Relaxed crystal structures

PbSn(BO3)2 (R-3), relaxed in HSE06:
{"group": "R-3", "cell": {"a": 4.967, "c": 17.08}, "sites": [["Pb", "3a", 0, 0, 0], ["Sn", "3b", 0, 0, 0.5], ["B", "6c", 0, 0, 0.2342], ["O", "18f", 0.0355, 0.4189, 0.9039]]}

ZrSn(BO3)2 (R-3), relaxed in HSE06:
{"group": "R-3", "cell": {"a": 5.028, "c": 16.723}, "sites": [["Zr", "3a", 0, 0, 0], ["Sn", "3b", 0, 0, 0.5], ["B", "6c", 0, 0, 0.2601], ["O", "18f", 0.0379, 0.4238, 0.4074]]}

Sn(PO4)(OH) (P-1), relaxed in HSE06:
{"group": "P-1", "cell": {"a": 5.297, "b": 5.327, "c": 7.509, "alpha": 106.36, "beta": 108.1, "gamma": 98.63}, "sites": [["Sn", "1a", 0, 0, 0], ["Sn", "1h", 0.5, 0.5, 0.5], ["H", "2i", 0.1442, 0.5172, 0.1902], ["P", "2i", 0.4074, 0.0715, 0.7388], ["O", "2i", 0.159, 0.3637, 0.2359], ["O", "2i", 0.2673, 0.1468, 0.8884], ["O", "2i", 0.2745, 0.8281, 0.1494], ["O", "2i", 0.322, 0.7647, 0.6336], ["O", "2i", 0.3283, 0.2153, 0.5886]]}
